Relaxed structures: NaFeP

Films of NaFeP with (101) faces were cut to different thicknesses. Each has the bulk's composition, and bare surfaces. Indices refer to the conventional cell of the ordered crystal (P4/nmm). The in-plane lattice was held at the bulk's, and all atoms relaxed.

The (101) surface of NaFeP (P4/nmm), 6.5 Å film, spin-polarized, relaxed in PBEsol:
12
Lattice="7.6766 0 0 0 3.7513 0 0 0 19.0188" pbc="T T F"
P 6.372 0 6.649
Na 4.171 1.876 7.045
Fe 6.929 1.876 7.51
Na 1.307 0 8.09
Fe 6.016 0 8.862
P 3.882 0 9.332
P 6.892 1.876 9.687
Fe 4.758 1.876 10.157
Na 1.79 1.876 10.929
Fe 3.844 0 11.509
Na 6.603 0 11.974
P 4.402 1.876 12.37

The (101) surface of NaFeP (P4/nmm), 9.8 Å film, spin-polarized, relaxed in PBEsol:
18
Lattice="7.6766 0 0 0 3.7513 0 0 0 22.2925" pbc="T T F"
P 6.193 0 6.605
Na 4.074 1.876 7.317
Fe 6.878 1.876 7.328
Na 1.263 0 7.986
Fe 6 0 8.812
P 6.969 1.876 9.488
P 4.014 0 9.73
Fe 4.971 1.876 10.357
Na 1.974 1.876 10.638
Na 6.968 0 11.654
Fe 3.971 0 11.936
P 4.928 1.876 12.563
P 1.973 0 12.804
Fe 2.942 1.876 13.48
Na 0.002 1.876 14.306
Fe 2.064 0 14.965
Na 4.868 0 14.975
P 2.749 1.876 15.687

The (101) surface of NaFeP (P4/nmm), 13.1 Å film, spin-polarized, relaxed in PBEsol:
24
Lattice="7.6766 0 0 0 3.7513 0 0 0 25.5661" pbc="T T F"
P 6.201 0 6.589
Na 4.07 1.876 7.3
Fe 6.883 1.876 7.315
Na 1.265 0 8.061
Fe 5.991 0 8.792
P 6.969 1.876 9.474
P 4.001 0 9.733
Fe 4.962 1.876 10.334
Na 2.001 1.876 10.775
Na 7.002 0 11.582
Fe 4.01 0 11.952
P 4.992 1.876 12.524
P 2.118 0 13.042
Fe 3.1 1.876 13.614
Na 0.108 1.876 13.984
Na 5.109 0 14.791
Fe 2.148 0 15.232
P 3.109 1.876 15.833
P 0.141 0 16.092
Fe 1.119 1.876 16.774
Na 5.845 1.876 17.505
Fe 0.227 0 18.251
Na 3.04 0 18.266
P 0.91 1.876 18.977

The (101) surface of NaFeP (P4/nmm), 16.4 Å film, spin-polarized, relaxed in PBEsol:
30
Lattice="7.6766 0 0 0 3.7513 0 0 0 28.8397" pbc="T T F"
P 6.203 0 6.587
Na 4.069 1.876 7.289
Fe 6.873 1.876 7.329
Na 1.261 0 8.055
Fe 5.993 0 8.795
P 6.967 1.876 9.489
P 3.992 0 9.716
Fe 4.951 1.876 10.324
Na 1.983 1.876 10.774
Na 7 0 11.61
Fe 3.987 0 11.934
P 4.972 1.876 12.507
P 2.094 0 13.048
Fe 3.08 1.876 13.593
Na 0.145 1.876 14.127
Na 5.133 0 14.713
Fe 2.198 0 15.247
P 3.184 1.876 15.791
P 0.307 0 16.332
Fe 1.292 1.876 16.906
Na 5.955 1.876 17.229
Na 3.295 0 18.065
Fe 0.328 0 18.516
P 1.287 1.876 19.123
P 5.988 0 19.351
Fe 6.962 1.876 20.045
Na 4.018 1.876 20.784
Fe 6.082 0 21.511
Na 1.209 0 21.551
P 6.751 1.876 22.253
